Relaxed point defects in SnGeTi2Ru4 (I41/amd)

Each is one defect in a periodic cell, named by the atoms that it adds and removes. Nearby atoms may have rearranged, and its site needn't be the most stable one. Unless it was free, the lattice is the bulk crystal's, which may come from another functional.

One interstitial Ru atom (Ge10Ru41Sn10Ti20, charge -4), loosely relaxed in r2SCAN:
81
Lattice="9.2314 3.0771 -6.1377 -3.0771 9.2314 -6.1377 9.2314 3.0771 6.1377" pbc="T T T"
Ti 6.145 12.296 -9.251
Ge 9.222 12.299 -9.27
Sn 6.118 9.196 -9.227
Ru 10.771 10.857 -7.818
Ru 10.781 13.754 -7.823
Ru 4.622 7.6 -7.665
Ru 7.693 7.64 -7.669
Ru 4.621 10.846 -7.676
Ru 7.63 10.763 -7.747
Ge 12.776 12.304 -6.383
Ti 8.858 12.298 -6.316
Ge 6.163 6.154 -6.157
Ti 0.012 9.225 -6.162
Sn 3.07 9.234 -6.171
Ti 6.142 9.23 -6.161
Ti 3.073 6.138 -6.113
Ti 9.229 6.153 -6.143
Sn 9.276 9.294 -6.112
Ti 12.238 9.271 -6.115
Ru 10.784 12.338 -5.446
Ru 7.642 4.622 -4.63
Ru 10.818 4.56 -4.612
Ru 4.702 4.751 -4.615
Ru 10.837 7.551 -4.627
Ru -1.482 7.666 -4.62
Ru 1.475 7.689 -4.633
Ru 4.68 7.734 -4.637
Ru 7.619 7.697 -4.63
Ru 7.589 10.744 -4.588
Ru 13.79 10.738 -4.593
Ru 4.667 10.797 -4.64
Ru 13.799 13.866 -4.595
Ru 10.869 10.321 -4.213
Ti 3.08 9.235 -3.155
Ti 12.302 6.11 -3.074
Ti 0.012 6.165 -3.068
Sn 3.067 6.162 -3.083
Ti 6.153 6.155 -3.111
Sn 9.208 6.16 -3.1
Ge 6.161 9.227 -3.105
Ti 15.396 9.229 -3.068
Sn 9.278 12.307 -3.07
Ti 12.256 12.3 -3.069
Ti 2.981 3.15 -3.016
Ge 12.41 9.088 -2.954
Ti 9.152 9.16 -3.02
Ge 6.275 3.214 -2.948
Ru 10.71 4.604 -1.59
Ru 4.699 7.715 -1.633
Ru 4.696 10.75 -1.638
Ru 1.524 1.6 -1.535
Ru 1.494 4.592 -1.502
Ru 4.604 4.599 -1.516
Ru 7.708 4.589 -1.514
Ru 7.684 7.716 -1.495
Ru 10.773 7.691 -1.499
Ru 13.866 7.72 -1.507
Ru 16.919 7.747 -1.546
Ru 7.696 10.703 -1.542
Ru 4.592 1.65 -1.43
Ru 10.761 10.653 -1.446
Ge 3.068 3.079 0.01
Ti 6.122 3.089 0.014
Ge 9.16 3.087 0.011
Sn 6.138 6.149 0.015
Sn 12.374 6.085 0.032
Ti 15.316 6.082 0.026
Ti 9.245 6.169 0.004
Ti 6.241 9.225 0.018
Ge 9.245 9.214 0.002
Sn 6.149 12.301 -0.014
Ru 4.551 1.532 1.508
Ru 4.553 4.607 1.535
Ru 7.747 4.633 1.539
Ru 7.757 7.684 1.536
Ru 10.701 7.688 1.535
Ru 10.672 4.652 1.562
Ru 13.952 5.082 1.956
Sn 6.148 3.085 3.051
Ti 9.25 3.111 3.056
Ge 9.204 6.167 3.092

One interstitial Ru atom (Ge10Ru41Sn10Ti20, charge +1, atomic moments summing to 1 μB), loosely relaxed in r2SCAN:
81
Lattice="9.2314 3.0771 -6.1377 -3.0771 9.2314 -6.1377 9.2314 3.0771 6.1377" pbc="T T T"
Sn 6.161 9.227 -9.211
Ti 6.157 12.286 -9.224
Ge 9.226 12.284 -9.226
Ru 7.708 7.628 -7.679
Ru 4.619 10.825 -7.667
Ru 7.688 10.835 -7.683
Ru 10.76 10.876 -7.733
Ru 10.757 13.815 -7.693
Ru 4.75 7.72 -7.534
Ti 9.106 6.043 -6.223
Sn 9.256 9.235 -6.155
Ti 9.122 12.412 -6.215
Ge 12.379 12.405 -6.202
Ge 6.173 6.143 -6.09
Ti 3.069 6.16 -6.07
Ti -0.008 9.199 -6.148
Sn 3.071 9.237 -6.139
Ti 6.192 9.283 -6.108
Ru 10.74 7.216 -4.927
Ru 10.74 11.21 -4.889
Ru 10.836 4.475 -4.579
Ru 4.669 4.649 -4.585
Ru 7.615 4.588 -4.597
Ru -1.476 7.63 -4.626
Ru 1.473 7.683 -4.632
Ru 4.679 7.722 -4.574
Ru 7.622 7.676 -4.62
Ru 1.478 10.744 -4.605
Ru 13.769 10.749 -4.596
Ru 4.683 10.783 -4.614
Ru 7.631 10.813 -4.626
Ru 13.8 13.844 -4.583
Ru 11.192 9.198 -4.024
Ti 3.063 3.09 -3.096
Ge 6.162 3.087 -3.05
Ti 0.007 6.149 -3.063
Ti 6.137 6.15 -3.073
Sn 9.21 6.128 -3.075
Ti 12.287 6.11 -3.095
Sn 3.059 6.161 -3.078
Ti 3.065 9.235 -3.087
Ge 6.125 9.241 -3.08
Ti 15.513 9.228 -3.088
Sn 9.226 12.347 -3.068
Ti 12.292 12.344 -3.092
Ti 9.023 9.229 -3.033
Ge 12.87 9.238 -2.646
Ru 1.531 4.515 -1.591
Ru 10.736 4.576 -1.567
Ru 16.915 7.706 -1.576
Ru 4.626 10.711 -1.555
Ru 10.788 10.694 -1.558
Ru 1.529 1.571 -1.55
Ru 4.634 1.595 -1.548
Ru 4.611 4.553 -1.538
Ru 7.68 4.554 -1.537
Ru 7.666 7.74 -1.529
Ru 4.614 7.755 -1.536
Ru 10.771 7.77 -1.548
Ru 7.676 10.713 -1.542
Ru 13.978 7.667 -1.411
Ge 3.162 2.964 -0.077
Ti 3.097 6.156 -0.131
Ti 6.161 3.074 -0.002
Ge 9.206 3.091 -0.03
Sn 6.14 6.142 -0.001
Ti 15.403 6.124 0.033
Ti 9.226 6.165 -0.026
Sn 12.29 6.17 -0.004
Ti 6.151 9.22 0.019
Ge 9.236 9.229 -0.019
Sn 6.151 12.282 0
Ru 4.53 4.623 1.537
Ru 7.745 4.612 1.521
Ru 10.677 4.639 1.52
Ru 7.749 7.675 1.526
Ru 10.693 7.704 1.509
Ru 13.918 4.745 1.559
Sn 6.143 3.06 3.036
Ti 9.23 3.087 3.053
Ge 9.242 6.151 3.053

One interstitial Ru atom (Ge10Ru41Sn10Ti20, charge -1, atomic moments summing to 1 μB), relaxed in r2SCAN:
81
Lattice="9.2314 3.0771 -6.1377 -3.0771 9.2314 -6.1377 9.2314 3.0771 6.1377" pbc="T T T"
Sn 6.152 9.217 -9.224
Ge 9.227 12.304 -9.244
Ru 10.756 10.818 -7.83
Ru 4.652 7.638 -7.65
Ru 7.711 7.648 -7.68
Ru 4.597 10.827 -7.707
Ru 7.643 10.834 -7.713
Ru 10.783 13.759 -7.646
Ge 12.687 12.448 -6.3
Ge 6.166 6.162 -6.154
Ti 9.24 6.155 -6.162
Ti -0.001 9.219 -6.172
Sn 3.071 9.246 -6.155
Ti 6.138 9.248 -6.169
Ti 8.915 12.391 -6.223
Ti 3.057 6.18 -6.127
Sn 9.257 9.274 -6.124
Ru 10.825 11.59 -5.366
Ru 10.873 7.522 -4.696
Ru 7.634 4.631 -4.626
Ru 10.824 4.57 -4.611
Ru 4.68 4.671 -4.622
Ru -1.485 7.677 -4.625
Ru 1.467 7.698 -4.626
Ru 4.662 7.713 -4.628
Ru 7.587 7.687 -4.642
Ru 4.641 10.795 -4.641
Ru 7.536 10.783 -4.634
Ru 13.805 10.767 -4.616
Ru 13.823 13.884 -4.594
Ru 10.841 9.96 -3.889
Ti 3.068 3.09 -3.1
Ge 6.161 3.122 -3.066
Ti 9.228 3.086 -3.103
Ti 6.136 6.148 -3.098
Ti 12.299 6.11 -3.101
Ti 0.003 6.171 -3.073
Sn 3.072 6.155 -3.098
Sn 9.208 6.178 -3.115
Ti 3.05 9.22 -3.115
Ge 6.085 9.238 -3.112
Ti 15.468 9.24 -3.09
Sn 9.257 12.283 -3.129
Ti 12.289 12.314 -3.095
Ti 8.926 9.169 -3.03
Ge 12.69 9.085 -2.934
Ru 1.546 1.595 -1.576
Ru 4.609 1.614 -1.551
Ru 1.534 4.559 -1.556
Ru 7.678 4.57 -1.56
Ru 10.711 4.619 -1.602
Ru 4.65 7.745 -1.588
Ru 10.783 7.789 -1.596
Ru 16.934 7.757 -1.56
Ru 4.68 10.769 -1.611
Ru 4.601 4.568 -1.55
Ru 7.65 7.71 -1.502
Ru 13.926 7.703 -1.479
Ru 7.662 10.727 -1.545
Ru 10.763 10.73 -1.424
Sn 0.01 0.022 -0.015
Ge 3.082 3.039 -0.039
Ti 6.142 3.073 -0.029
Ge 9.143 3.093 -0.034
Sn 6.133 6.139 -0.004
Ti 3.058 6.152 -0.021
Ti 9.224 6.179 -0.031
Sn 12.295 6.176 -0.019
Ti 15.396 6.174 0.027
Ti 6.221 9.23 0.01
Ge 9.24 9.242 -0.008
Ru 4.543 1.533 1.522
Ru 4.583 4.575 1.499
Ru 7.745 4.629 1.517
Ru 10.668 4.654 1.515
Ru 7.758 7.686 1.517
Ru 10.694 7.698 1.508
Ru 13.944 4.798 1.588
Ti 9.237 3.121 3.042
Sn 6.148 3.065 3.055
Ge 9.234 6.171 3.066

One interstitial Sn atom (Ge10Ru40Sn11Ti20, charge +2), loosely relaxed in r2SCAN:
81
Lattice="9.2314 3.0771 -6.1377 -3.0771 9.2314 -6.1377 9.2314 3.0771 6.1377" pbc="T T T"
Sn 6.131 9.218 -9.21
Ge 9.193 12.339 -9.22
Ru 10.625 10.727 -7.793
Ru 7.656 7.617 -7.664
Ru 4.574 10.828 -7.655
Ru 7.621 10.824 -7.673
Ru 4.586 7.628 -7.648
Ti 9.189 6.144 -6.134
Ti 3.078 6.162 -6.126
Ge 6.123 6.157 -6.128
Sn 3.051 9.235 -6.13
Ti 6.103 9.218 -6.139
Sn 9.157 9.222 -6.132
Ti 12.244 9.177 -6.138
Ti -0.002 9.252 -6.145
Ti 8.901 12.304 -6.133
Sn 11.557 12.326 -6.128
Sn 15.377 15.365 -6.127
Ge 13.839 12.3 -5.994
Ru 4.646 4.633 -4.605
Ru 7.597 4.622 -4.617
Ru 10.806 4.606 -4.616
Ru -1.431 7.737 -4.554
Ru 1.467 7.704 -4.603
Ru 4.641 7.698 -4.605
Ru 7.59 7.693 -4.599
Ru 10.781 7.683 -4.624
Ru 4.636 10.764 -4.6
Ru 7.574 10.761 -4.59
Ru 10.726 10.631 -4.473
Ru 13.727 10.597 -4.434
Ru 13.723 14.015 -4.442
Ti 9.212 3.092 -3.057
Ti -0.041 6.107 -3.072
Sn 3.039 6.132 -3.094
Ti 6.134 6.146 -3.079
Sn 9.21 6.127 -3.107
Ti 12.251 6.186 -3.114
Ti 3.03 9.239 -3.111
Ge 6.13 9.219 -3.078
Ti 9.184 9.195 -3.059
Sn 9.206 12.333 -3.076
Ti 3.012 3.105 -3.019
Ge 6.096 3.153 -2.997
Ge 12.247 9.168 -3.005
Ti 15.381 9.205 -3.037
Ti 12.26 12.318 -2.992
Ru 13.7 4.669 -1.67
Ru 4.603 7.677 -1.628
Ru 7.738 7.684 -1.565
Ru 7.744 10.749 -1.571
Ru 4.6 10.781 -1.624
Ru 1.51 1.592 -1.522
Ru 4.581 1.612 -1.505
Ru 1.488 4.564 -1.515
Ru 4.567 4.576 -1.509
Ru 7.659 4.567 -1.524
Ru 10.713 4.568 -1.529
Ru 10.746 7.729 -1.54
Ru 13.818 7.745 -1.519
Ru 16.899 7.727 -1.513
Ru 10.757 10.722 -1.529
Ge 3.037 3.077 0.005
Ti 6.114 3.081 0.009
Ge 9.132 3.072 0.009
Ti 9.21 6.126 -0.007
Sn 6.135 6.155 0.013
Sn 12.262 6.166 0.01
Ti 15.334 6.221 -0.003
Ti 6.805 9.218 0.02
Ge 9.405 9.225 0.006
Ru 4.524 1.545 1.515
Ru 4.501 4.61 1.527
Ru 7.73 4.618 1.539
Ru 10.662 4.625 1.545
Ru 7.793 7.615 1.586
Ru 10.689 7.665 1.554
Ru 13.811 4.772 1.682
Sn 6.116 3.107 3.033
Ti 9.2 3.082 3.079
Ge 9.214 6.119 3.117

One interstitial Sn atom (Ge10Ru40Sn11Ti20, charge +4), loosely relaxed in r2SCAN:
81
Lattice="9.2314 3.0771 -6.1377 -3.0771 9.2314 -6.1377 9.2314 3.0771 6.1377" pbc="T T T"
Sn 6.19 9.255 -9.248
Ti 6.15 12.299 -9.236
Ge 9.197 12.324 -9.249
Ru 7.708 7.625 -7.702
Ru 4.626 10.843 -7.678
Ru 7.693 10.86 -7.704
Ru 10.752 10.864 -7.747
Ru 10.757 13.801 -7.718
Ru 4.85 7.872 -7.488
Ti 9.119 6.048 -6.25
Ti -0.023 9.223 -6.162
Sn 9.231 9.237 -6.192
Ti 9.141 12.415 -6.248
Ge 12.346 12.372 -6.209
Ge 6.197 6.134 -6.078
Sn 3.059 9.26 -6.129
Ti 6.228 9.337 -6.082
Ti 3.017 6.156 -5.835
Ru 10.638 7.309 -4.887
Ru 10.654 11.147 -4.88
Ru 10.814 4.529 -4.627
Ru 4.67 4.618 -4.582
Ru 7.615 4.575 -4.61
Ru -1.469 7.657 -4.646
Ru 1.459 7.695 -4.626
Ru 4.675 7.724 -4.576
Ru 7.621 7.68 -4.622
Ru 4.683 10.785 -4.626
Ru 7.645 10.83 -4.632
Ru 13.765 10.787 -4.603
Ru 13.801 13.822 -4.6
Sn 11.665 9.217 -3.904
Ti 3.065 3.065 -3.1
Ge 6.169 3.065 -3.066
Ti -0.022 6.15 -3.08
Ti 6.15 6.146 -3.083
Sn 9.183 6.118 -3.085
Ti 12.287 6.097 -3.111
Sn 3.065 6.156 -3.071
Ti 3.061 9.246 -3.093
Ti 9.032 9.23 -3.103
Ti 15.446 9.228 -3.085
Ge 6.135 9.253 -3.099
Sn 9.21 12.354 -3.075
Ti 12.307 12.36 -3.088
Ge 12.839 9.263 -2.01
Ru 1.52 1.569 -1.573
Ru 4.623 1.599 -1.555
Ru 1.522 4.515 -1.609
Ru 4.61 4.547 -1.556
Ru 10.73 4.598 -1.58
Ru 4.619 7.744 -1.553
Ru 16.911 7.694 -1.586
Ru 7.68 7.758 -1.554
Ru 10.774 7.763 -1.594
Ru 4.627 10.687 -1.564
Ru 7.697 10.698 -1.57
Ru 10.787 10.715 -1.583
Ru 7.669 4.564 -1.546
Ru 14.051 7.534 -1.38
Ti 3.087 6.145 -0.275
Ge 3.097 2.992 -0.074
Ti 6.157 3.079 -0.029
Ge 9.202 3.109 -0.03
Sn 6.127 6.148 0.001
Ti 15.429 6.067 0.043
Ti 9.205 6.16 -0.035
Sn 12.275 6.152 0
Ti 6.151 9.213 -0.006
Ge 9.221 9.229 -0.038
Sn 6.15 12.274 -0.024
Ru 4.532 1.525 1.508
Ru 4.518 4.58 1.512
Ru 7.729 4.624 1.511
Ru 10.671 4.643 1.506
Ru 13.911 4.689 1.538
Ru 7.74 7.67 1.511
Ru 10.675 7.699 1.511
Sn 6.162 3.041 3.004
Ti 9.22 3.086 3.043
Ge 9.205 6.123 3.045

One interstitial Sn atom (Ge10Ru40Sn11Ti20, charge -2), loosely relaxed in r2SCAN:
81
Lattice="9.2314 3.0771 -6.1377 -3.0771 9.2314 -6.1377 9.2314 3.0771 6.1377" pbc="T T T"
Ge 9.096 12.196 -9.312
Sn 6.162 9.206 -9.172
Ti 6.12 12.267 -9.191
Ru 10.343 13.697 -7.98
Ru 10.647 10.744 -7.767
Ru 7.721 7.609 -7.667
Ru 7.671 10.792 -7.659
Ru 4.632 7.62 -7.625
Ru 4.602 10.795 -7.645
Ge 12.224 13.837 -6.648
Ti 9.254 6.121 -6.124
Ti 3.068 6.151 -6.097
Ge 6.162 6.303 -6.116
Ti 0.008 9.2 -6.132
Sn 3.082 9.194 -6.086
Ti 6.156 9.239 -6.117
Sn 9.222 9.202 -6.133
Ge 6.143 12.271 -6.128
Ti 9.195 12.308 -6.139
Sn 12.32 11.644 -6.014
Ru 10.783 4.576 -4.61
Ru -1.504 7.625 -4.614
Ru 10.797 7.641 -4.616
Ru 1.446 7.65 -4.603
Ru 4.696 7.674 -4.58
Ru 7.668 7.661 -4.586
Ru 7.659 10.739 -4.585
Ru 4.697 10.762 -4.648
Ru 4.624 4.648 -4.53
Ru 7.7 4.645 -4.542
Ru 10.87 13.796 -4.489
Ru 13.772 13.791 -4.532
Ru 10.734 10.599 -4.425
Ru 13.901 10.597 -4.427
Ti 3.096 3.024 -3.07
Ti -0.016 6.093 -3.08
Ti 12.244 6.173 -3.095
Ge 6.26 9.145 -3.138
Ti 6.208 12.312 -3.085
Ge 6.16 3.033 -3.047
Ti 6.173 6.106 -3.043
Sn 9.244 6.137 -3.013
Sn 3.051 6.15 -3.047
Ti 9.217 9.179 -2.991
Ge 12.294 9.183 -3.014
Ti 15.439 9.168 -3.031
Ti 3.065 9.288 -3.013
Sn 9.237 12.289 -3.03
Ti 12.315 12.273 -2.982
Ru 4.975 10.615 -1.75
Ru 4.741 7.651 -1.624
Ru 16.987 7.773 -1.554
Ru 1.537 1.572 -1.524
Ru 4.63 1.565 -1.499
Ru 1.534 4.507 -1.529
Ru 4.608 4.503 -1.524
Ru 7.646 4.514 -1.525
Ru 10.639 4.505 -1.489
Ru 7.708 7.693 -1.484
Ru 10.781 7.726 -1.495
Ru 13.819 7.788 -1.54
Ru 7.8 10.653 -1.491
Ru 10.798 10.676 -1.48
Ge 3.07 2.991 0.007
Ti 6.155 3.031 0.034
Ti 3.078 5.872 -0.006
Sn 6.158 6.086 0.027
Ti 9.226 6.105 0.022
Sn 12.347 6.092 -0.002
Ti 6.2 9.198 0.002
Ge 9.25 9.182 0.034
Sn 6.141 12.246 -0.002
Ti 15.403 6.741 0.061
Ru 4.53 1.514 1.476
Ru 10.735 4.596 1.529
Ru 10.727 7.647 1.543
Ru 4.554 4.549 1.559
Ru 7.764 4.572 1.556
Ru 7.749 7.637 1.562
Ge 9.262 6.136 3.046
Sn 6.152 2.993 3.122

One interstitial Sn atom (Ge10Ru40Sn11Ti20, charge -4), loosely relaxed in r2SCAN:
81
Lattice="9.2314 3.0771 -6.1377 -3.0771 9.2314 -6.1377 9.2314 3.0771 6.1377" pbc="T T T"
Ge 9.234 12.266 -9.261
Ti 6.191 12.291 -9.234
Sn 6.113 9.189 -9.146
Ru 7.869 7.564 -7.802
Ru 10.749 10.838 -7.709
Ru 4.609 10.938 -7.705
Ru 7.733 10.863 -7.688
Ru 10.74 13.787 -7.7
Ru 5.432 7.643 -6.917
Ti 9.125 6.022 -6.29
Ti -0.009 9.17 -6.174
Sn 3.165 9.18 -6.215
Ti 9.23 12.33 -6.165
Ge 12.291 12.307 -6.176
Ti 3.071 6.173 -6.113
Sn 9.264 9.193 -6.144
Ti 6.216 9.558 -6.112
Ge 6.245 5.756 -6.028
Ru 10.631 7.184 -5.11
Ru 7.498 7.693 -4.658
Ru 1.494 10.719 -4.665
Ru 13.73 10.77 -4.663
Ru 10.801 10.91 -4.658
Ru 10.835 4.436 -4.618
Ru 7.656 4.517 -4.576
Ru 4.648 4.573 -4.585
Ru -1.501 7.613 -4.625
Ru 1.483 7.687 -4.645
Ru 4.662 10.815 -4.608
Ru 7.667 10.829 -4.602
Ru 13.787 13.843 -4.622
Ru 4.609 7.711 -4.435
Sn 11.735 8.732 -3.529
Ti 12.264 6.013 -3.152
Ti 3.047 3.066 -3.099
Ge 6.149 3.107 -3.073
Ti 0.002 6.133 -3.082
Sn 3.057 6.141 -3.073
Ti 6.124 6.172 -3.067
Sn 9.234 6.184 -3.132
Ti 3.064 9.223 -3.107
Ge 6.104 9.221 -3.062
Ti 9.065 9.185 -3.138
Ti 15.419 9.243 -3.112
Ti 6.149 12.297 -3.098
Sn 9.234 12.319 -3.08
Ti 12.256 12.488 -3.144
Ge 13.108 10.284 -2.297
Ru 1.569 4.49 -1.691
Ru 1.536 1.528 -1.578
Ru 4.63 1.589 -1.554
Ru 4.633 4.536 -1.569
Ru 7.708 4.611 -1.56
Ru 10.76 4.564 -1.578
Ru 7.65 7.745 -1.558
Ru 13.757 7.747 -1.627
Ru 16.888 7.653 -1.632
Ru 4.576 10.698 -1.564
Ru 7.655 10.682 -1.565
Ru 10.714 10.684 -1.59
Ru 4.574 7.753 -1.512
Ru 10.658 7.742 -1.418
Ge 3.174 2.997 -0.092
Ti 3.012 6.104 -0.101
Ti 15.357 6.084 -0.055
Ti 6.173 3.097 -0.025
Ge 9.221 3.164 -0.04
Sn 6.134 6.156 -0.024
Ti 9.204 6.159 -0.024
Sn 12.277 6.173 -0.041
Ti 6.116 9.201 0.007
Ge 9.203 9.231 -0.009
Sn 6.147 12.249 -0.04
Ru 4.608 4.596 1.471
Ru 7.747 4.603 1.505
Ru 10.715 4.611 1.502
Ru 13.893 4.667 1.483
Ru 7.729 7.679 1.505
Ru 10.703 7.699 1.512
Sn 6.098 3.056 3.023
Ge 9.265 6.117 2.993

One interstitial Sn atom (Ge10Ru40Sn11Ti20, charge -1, atomic moments summing to 1 μB), loosely relaxed in r2SCAN:
81
Lattice="9.2314 3.0771 -6.1377 -3.0771 9.2314 -6.1377 9.2314 3.0771 6.1377" pbc="T T T"
Ge 9.102 12.203 -9.297
Sn 6.157 9.205 -9.18
Ti 6.122 12.268 -9.195
Ru 10.334 13.694 -7.917
Ru 10.642 10.742 -7.753
Ru 7.717 7.609 -7.668
Ru 4.596 10.789 -7.661
Ru 7.661 10.784 -7.657
Ru 4.625 7.628 -7.635
Ge 12.237 13.853 -6.668
Ti 9.256 6.125 -6.122
Ti 3.067 6.16 -6.098
Ge 6.155 6.311 -6.116
Ti 0.016 9.2 -6.132
Sn 3.08 9.2 -6.089
Ti 6.149 9.232 -6.12
Sn 9.216 9.189 -6.131
Ge 6.129 12.265 -6.126
Ti 9.153 12.275 -6.133
Sn 12.327 11.659 -6.022
Ru 10.795 4.582 -4.606
Ru -1.497 7.629 -4.61
Ru 10.803 7.641 -4.61
Ru 1.45 7.657 -4.597
Ru 4.687 7.679 -4.576
Ru 7.662 7.66 -4.583
Ru 1.462 10.741 -4.631
Ru 7.65 10.733 -4.587
Ru 4.691 10.753 -4.62
Ru 10.832 13.804 -4.551
Ru 13.797 13.796 -4.587
Ru 7.705 4.646 -4.542
Ru 4.623 4.655 -4.534
Ru 10.728 10.602 -4.448
Ru 13.906 10.593 -4.442
Ti 3.093 3.03 -3.074
Ge 6.156 3.024 -3.07
Ti -0.017 6.093 -3.076
Ti 12.252 6.169 -3.082
Ge 6.256 9.145 -3.126
Ti 6.208 12.304 -3.077
Ti 6.174 6.102 -3.045
Sn 9.246 6.135 -3.014
Sn 3.051 6.151 -3.041
Ti 9.217 9.179 -2.997
Ge 12.292 9.189 -3.021
Ti 15.441 9.17 -3.031
Ti 3.063 9.274 -2.999
Sn 9.238 12.288 -3.038
Ti 12.309 12.273 -3.005
Ru 4.986 10.61 -1.703
Ru 4.747 7.647 -1.615
Ru 16.994 7.776 -1.554
Ru 1.548 1.576 -1.527
Ru 4.634 1.561 -1.515
Ru 1.537 4.507 -1.527
Ru 4.608 4.497 -1.525
Ru 7.643 4.505 -1.529
Ru 10.629 4.499 -1.485
Ru 7.713 7.691 -1.484
Ru 10.777 7.733 -1.5
Ru 13.818 7.795 -1.539
Ru 7.81 10.654 -1.489
Ru 10.803 10.684 -1.492
Ge 3.078 2.988 0.011
Ti 6.154 3.03 0.032
Ti 3.08 5.871 -0.002
Sn 6.164 6.074 0.026
Ti 9.224 6.101 0.022
Sn 12.318 6.118 0.001
Ti 6.232 9.172 0.011
Ge 9.258 9.188 0.032
Sn 6.167 12.267 -0.002
Ti 15.408 6.753 0.058
Ru 10.729 4.591 1.533
Ru 10.723 7.654 1.547
Ru 4.555 4.544 1.562
Ru 7.766 4.568 1.56
Ru 7.751 7.635 1.561
Ge 9.265 6.134 3.049
Sn 6.154 3.001 3.127

One interstitial Sn atom (Ge10Ru40Sn11Ti20, charge -3, atomic moments summing to 1 μB), loosely relaxed in r2SCAN:
81
Lattice="9.2314 3.0771 -6.1377 -3.0771 9.2314 -6.1377 9.2314 3.0771 6.1377" pbc="T T T"
Ge 9.234 12.267 -9.267
Ti 6.19 12.284 -9.233
Sn 6.118 9.19 -9.145
Ru 7.883 7.562 -7.804
Ru 10.747 10.835 -7.713
Ru 4.608 10.937 -7.707
Ru 7.736 10.863 -7.693
Ru 10.739 13.784 -7.706
Ru 5.47 7.638 -6.89
Ti 9.148 6.031 -6.274
Ti -0.009 9.168 -6.175
Sn 3.168 9.182 -6.211
Ti 9.223 12.33 -6.171
Ge 12.288 12.311 -6.18
Ti 3.074 6.17 -6.119
Sn 9.269 9.194 -6.142
Ti 6.214 9.569 -6.116
Ge 6.253 5.732 -6.032
Ru 10.657 7.222 -5.008
Ru 1.482 7.682 -4.656
Ru 7.521 7.688 -4.664
Ru 1.491 10.716 -4.662
Ru 13.728 10.769 -4.654
Ru 10.792 10.925 -4.669
Ru 10.834 4.444 -4.623
Ru 7.655 4.509 -4.576
Ru 4.643 4.575 -4.593
Ru -1.498 7.612 -4.628
Ru 4.66 10.815 -4.606
Ru 7.667 10.822 -4.6
Ru 13.786 13.838 -4.624
Ru 4.616 7.704 -4.432
Sn 11.796 8.806 -3.508
Ti 12.243 12.497 -3.157
Ti 3.045 3.068 -3.101
Ge 6.143 3.105 -3.073
Ti 12.27 6.019 -3.148
Ti 0.001 6.134 -3.087
Sn 3.051 6.136 -3.077
Ti 6.118 6.169 -3.064
Sn 9.205 6.151 -3.124
Ti 3.065 9.22 -3.111
Ge 6.108 9.217 -3.066
Ti 9.071 9.195 -3.142
Ti 15.419 9.243 -3.108
Ti 6.143 12.293 -3.102
Sn 9.23 12.325 -3.084
Ge 13.136 10.34 -2.257
Ru 1.57 4.488 -1.655
Ru 1.528 1.531 -1.58
Ru 4.623 1.586 -1.554
Ru 4.622 4.53 -1.571
Ru 7.695 4.603 -1.554
Ru 10.76 4.56 -1.578
Ru 7.65 7.742 -1.561
Ru 16.901 7.657 -1.628
Ru 13.756 7.751 -1.633
Ru 4.578 10.695 -1.566
Ru 7.658 10.68 -1.573
Ru 10.717 10.685 -1.594
Ru 4.571 7.749 -1.509
Ru 10.653 7.717 -1.463
Ge 3.138 2.981 -0.094
Ti 3.014 6.119 -0.109
Ti 15.357 6.075 -0.059
Ti 6.162 3.087 -0.03
Ge 9.216 3.165 -0.041
Sn 6.125 6.153 -0.021
Ti 9.195 6.154 -0.027
Sn 12.276 6.17 -0.047
Ti 6.12 9.2 0.004
Ge 9.205 9.225 -0.021
Sn 6.148 12.246 -0.039
Ru 4.58 4.564 1.445
Ru 7.734 4.604 1.507
Ru 10.706 4.61 1.498
Ru 13.886 4.677 1.481
Ru 7.73 7.677 1.502
Ru 10.7 7.694 1.5
Sn 6.097 3.059 3.025
Ge 9.262 6.114 2.992
